Relaxed surfaces of Ag4As8Bi7 (P21/m)

Miller indices refer to the conventional cell with roughly a = 4.3 Å, b = 4.2 Å, c = 53.4 Å, beta = 88.7°. A slab's termination, or an adsorbate's site, needn't be the most stable one. Unless it was free, the lattice is the bulk crystal's, which may come from another functional.

A (001) slab (8 Ag, 16 As and 14 Bi atoms), relaxed in r2SCAN with the first 32 atoms held:
38
Lattice="4.1556 0 0 0 4.4076 0 0 0 65.5115" pbc="T T F"
As 3.117 2.608 10.232
Bi 1.039 0.729 10.506
As 1.039 0.703 13.317
Bi 3.117 3.235 13.608
As 3.117 3.207 16.403
Bi 1.039 1.329 16.698
As 1.039 1.318 19.492
Bi 3.117 3.849 19.809
As 3.117 3.871 22.6
Bi 1.039 2.011 22.906
As 1.039 2.079 25.697
As 3.117 0.53 25.904
Bi 3.117 0.597 28.695
As 1.039 3.145 29.002
Bi 1.039 3.167 31.793
As 3.117 1.291 32.109
Bi 3.117 1.28 34.904
As 1.039 3.809 35.199
Bi 1.039 3.781 37.994
As 3.117 1.905 38.285
Bi 3.117 1.879 41.096
As 1.039 0 41.37
Bi 1.039 4.342 44.162
As 3.117 2.451 44.372
Bi 3.117 2.337 47.204
As 1.039 0.461 47.77
Ag 3.117 4.389 49.828
Ag 1.039 2.164 49.901
Ag 3.117 2.232 51.799
Ag 1.039 4.36 51.774
Ag 3.117 0.048 53.712
Ag 1.039 2.176 53.687
As 1.039 0.302 7.482
Bi 3.117 2.894 7.471
Ag 3.117 2.237 55.581
Ag 1.039 0.009 55.671
As 3.117 3.831 57.744
Bi 1.039 1.978 57.982

A (001) slab (8 Ag, 16 As and 14 Bi atoms), relaxed in r2SCAN with the first 34 atoms held:
38
Lattice="4.1556 0 0 0 4.4076 0 0 0 65.5115" pbc="T T F"
Bi 1.039 1.978 6.28
As 3.117 3.831 6.518
Ag 1.039 0.009 8.59
Ag 3.117 2.237 8.681
Ag 3.117 0.048 10.55
Ag 1.039 2.176 10.575
Ag 3.117 2.232 12.462
Ag 1.039 4.36 12.488
Ag 1.039 2.164 14.361
Ag 3.117 4.389 14.433
As 1.039 0.461 16.491
Bi 3.117 2.337 17.057
As 3.117 2.451 19.89
Bi 1.039 4.342 20.099
As 1.039 0 22.892
Bi 3.117 1.879 23.166
As 3.117 1.905 25.977
Bi 1.039 3.781 26.268
As 1.039 3.809 29.063
Bi 3.117 1.28 29.358
As 3.117 1.291 32.152
Bi 1.039 3.167 32.469
As 1.039 3.145 35.26
Bi 3.117 0.597 35.566
As 3.117 0.53 38.357
As 1.039 2.079 38.564
Bi 1.039 2.011 41.355
As 3.117 3.871 41.662
Bi 3.117 3.849 44.453
As 1.039 1.318 44.769
Bi 1.039 1.329 47.564
As 3.117 3.207 47.859
Bi 3.117 3.235 50.654
As 1.039 0.703 50.945
Bi 1.039 0.788 53.911
As 3.117 2.674 53.941
Bi 3.117 2.978 56.718
As 1.039 0.393 56.854

A (001) slab with CO2H added as an adsorbate (16 Ag, 32 As, 28 Bi, 1 C, 1 H and 2 O atoms), relaxed in r2SCAN with the first 68 atoms held:
80
Lattice="4.1556 4.4076 0 -4.1556 4.4076 0 0 0 65.5115" pbc="T T F"
Bi 1.039 1.978 6.28
Bi 1.039 6.385 6.28
As -1.039 3.831 6.518
As 3.117 3.831 6.518
Ag -3.117 4.417 8.59
Ag 1.039 4.417 8.59
Ag -1.039 2.237 8.681
Ag -1.039 6.645 8.681
Ag -1.039 4.456 10.55
Ag 3.117 4.456 10.55
Ag 1.039 2.176 10.575
Ag 1.039 6.583 10.575
Ag -1.039 2.232 12.462
Ag -3.117 4.36 12.488
Ag 1.039 4.36 12.488
Ag -1.039 6.64 12.462
Ag 1.039 2.164 14.361
Ag -1.039 4.389 14.433
Ag 3.117 4.389 14.433
Ag 1.039 6.572 14.361
As -3.117 4.869 16.491
As 1.039 4.869 16.491
Bi -1.039 2.337 17.057
Bi -1.039 6.745 17.057
As -1.039 2.451 19.89
As -1.039 6.859 19.89
Bi -3.117 4.342 20.099
Bi 1.039 4.342 20.099
As -3.117 4.408 22.892
As 1.039 4.408 22.892
Bi -1.039 1.879 23.166
Bi -1.039 6.287 23.166
As -1.039 1.905 25.977
As -1.039 6.313 25.977
Bi -3.117 3.781 26.268
Bi 1.039 3.781 26.268
As -3.117 3.809 29.063
As 1.039 3.809 29.063
Bi -1.039 1.28 29.358
Bi -1.039 5.687 29.358
As -1.039 1.291 32.152
As -1.039 5.698 32.152
Bi 1.039 3.167 32.469
Bi 1.039 7.575 32.469
As 1.039 3.145 35.26
As 1.039 7.552 35.26
Bi -1.039 5.005 35.566
Bi 3.117 5.005 35.566
As -1.039 4.937 38.357
As 3.117 4.937 38.357
As 1.039 2.079 38.564
As 1.039 6.486 38.564
Bi 1.039 2.011 41.355
Bi 1.039 6.419 41.355
As -1.039 3.871 41.662
As 3.117 3.871 41.662
Bi -1.039 3.849 44.453
Bi 3.117 3.849 44.453
As 1.039 1.318 44.769
As 1.039 5.725 44.769
Bi 1.039 1.329 47.564
Bi 1.039 5.737 47.564
As -1.039 3.207 47.859
As -1.039 7.614 47.859
Bi -1.039 3.235 50.654
Bi -1.039 7.642 50.654
As -3.117 5.111 50.945
As 1.039 5.111 50.945
Bi -3.118 5.131 53.699
As -1.065 2.584 54.025
Bi 1.028 5.084 53.979
As -1.033 6.994 54.041
Bi -0.936 2.764 56.792
Bi -1.147 7.161 56.819
As 1.029 4.668 56.943
As -3.149 4.56 56.971
C -3.249 4.531 58.965
O -2.198 5.169 59.521
O 0.019 8.441 59.613
H -2.315 5.141 60.486

A (001) slab with CO2H added as an adsorbate (16 Ag, 32 As, 28 Bi, 1 C, 1 H and 2 O atoms), relaxed in r2SCAN with the first 68 atoms held:
80
Lattice="4.1556 4.4076 0 -4.1556 4.4076 0 0 0 65.5115" pbc="T T F"
Bi 1.039 1.978 6.28
Bi 1.039 6.385 6.28
As -1.039 3.831 6.518
As 3.117 3.831 6.518
Ag -3.117 4.417 8.59
Ag 1.039 4.417 8.59
Ag -1.039 2.237 8.681
Ag -1.039 6.645 8.681
Ag -1.039 4.456 10.55
Ag 3.117 4.456 10.55
Ag 1.039 2.176 10.575
Ag 1.039 6.583 10.575
Ag -1.039 2.232 12.462
Ag -3.117 4.36 12.488
Ag 1.039 4.36 12.488
Ag -1.039 6.64 12.462
Ag 1.039 2.164 14.361
Ag -1.039 4.389 14.433
Ag 3.117 4.389 14.433
Ag 1.039 6.572 14.361
As -3.117 4.869 16.491
As 1.039 4.869 16.491
Bi -1.039 2.337 17.057
Bi -1.039 6.745 17.057
As -1.039 2.451 19.89
As -1.039 6.859 19.89
Bi -3.117 4.342 20.099
Bi 1.039 4.342 20.099
As -3.117 4.408 22.892
As 1.039 4.408 22.892
Bi -1.039 1.879 23.166
Bi -1.039 6.287 23.166
As -1.039 1.905 25.977
As -1.039 6.313 25.977
Bi -3.117 3.781 26.268
Bi 1.039 3.781 26.268
As -3.117 3.809 29.063
As 1.039 3.809 29.063
Bi -1.039 1.28 29.358
Bi -1.039 5.687 29.358
As -1.039 1.291 32.152
As -1.039 5.698 32.152
Bi 1.039 3.167 32.469
Bi 1.039 7.575 32.469
As 1.039 3.145 35.26
As 1.039 7.552 35.26
Bi -1.039 5.005 35.566
Bi 3.117 5.005 35.566
As -1.039 4.937 38.357
As 3.117 4.937 38.357
As 1.039 2.079 38.564
As 1.039 6.486 38.564
Bi 1.039 2.011 41.355
Bi 1.039 6.419 41.355
As -1.039 3.871 41.662
As 3.117 3.871 41.662
Bi -1.039 3.849 44.453
Bi 3.117 3.849 44.453
As 1.039 1.318 44.769
As 1.039 5.725 44.769
Bi 1.039 1.329 47.564
Bi 1.039 5.737 47.564
As -1.039 3.207 47.859
As -1.039 7.614 47.859
Bi -1.039 3.235 50.654
Bi -1.039 7.642 50.654
As -3.117 5.111 50.945
As 1.039 5.111 50.945
Bi -3.138 5.189 53.696
As -1.065 2.63 54.005
Bi 1.042 5.105 53.962
As -1.02 7.022 53.999
Bi -0.966 2.778 56.818
Bi -1.152 7.197 56.765
As -3.114 4.603 56.873
As 1.036 4.69 56.939
O -3.316 4.915 58.762
O -1.709 3.474 59.449
C -2.576 4.299 59.653
H -2.842 4.63 60.668

A (001) slab with CO2H added as an adsorbate (16 Ag, 32 As, 28 Bi, 1 C, 1 H and 2 O atoms), relaxed in r2SCAN with the first 68 atoms held:
80
Lattice="4.1556 4.4076 0 -4.1556 4.4076 0 0 0 65.5115" pbc="T T F"
Bi -1.039 2.894 6.221
As -3.117 4.71 6.232
As 1.039 4.71 6.232
Bi -1.039 7.302 6.221
As -1.039 2.608 8.982
As -1.039 7.016 8.982
Bi -3.117 5.137 9.256
Bi 1.039 5.137 9.256
As -3.117 5.111 12.067
As 1.039 5.111 12.067
Bi -1.039 3.235 12.358
Bi -1.039 7.642 12.358
As -1.039 3.207 15.153
As -1.039 7.614 15.153
Bi 1.039 1.329 15.448
Bi 1.039 5.737 15.448
As 1.039 1.318 18.242
As 1.039 5.725 18.242
Bi -1.039 3.849 18.559
Bi 3.117 3.849 18.559
As -1.039 3.871 21.35
As 3.117 3.871 21.35
Bi 1.039 2.011 21.656
Bi 1.039 6.419 21.656
As 1.039 2.079 24.447
As 1.039 6.486 24.447
As -1.039 4.937 24.654
As 3.117 4.937 24.654
Bi -1.039 5.005 27.445
Bi 3.117 5.005 27.445
As 1.039 3.145 27.752
As 1.039 7.552 27.752
Bi 1.039 3.167 30.543
Bi 1.039 7.575 30.543
As -1.039 1.291 30.859
As -1.039 5.698 30.859
Bi -1.039 1.28 33.654
Bi -1.039 5.687 33.654
As -3.117 3.809 33.949
As 1.039 3.809 33.949
Bi -3.117 3.781 36.744
Bi 1.039 3.781 36.744
As -1.039 1.905 37.035
As -1.039 6.313 37.035
Bi -1.039 1.879 39.846
Bi -1.039 6.287 39.846
As -3.117 4.408 40.12
As 1.039 4.408 40.12
Bi -3.117 4.342 42.912
Bi 1.039 4.342 42.912
As -1.039 2.451 43.122
As -1.039 6.859 43.122
Bi -1.039 2.337 45.954
Bi -1.039 6.745 45.954
As -3.117 4.869 46.52
As 1.039 4.869 46.52
Ag -1.039 4.389 48.578
Ag 3.117 4.389 48.578
Ag 1.039 2.164 48.651
Ag 1.039 6.572 48.651
Ag -1.039 2.232 50.549
Ag -3.117 4.36 50.524
Ag 1.039 4.36 50.524
Ag -1.039 6.64 50.549
Ag 1.039 2.176 52.437
Ag 1.039 6.583 52.437
Ag -1.039 4.456 52.462
Ag 3.117 4.456 52.462
Ag -1.056 2.231 54.395
Ag -3.11 4.442 54.358
Ag 1.036 4.385 54.373
Ag -1.022 6.63 54.398
As -1.034 4.291 56.295
As 3.117 4.331 56.29
Bi 1.04 6.858 56.786
Bi 1.113 2.617 57.21
O 0.926 3.595 59.302
O -1.382 6.77 59.253
C 1.982 3.115 59.84
H 2.168 3.411 60.884
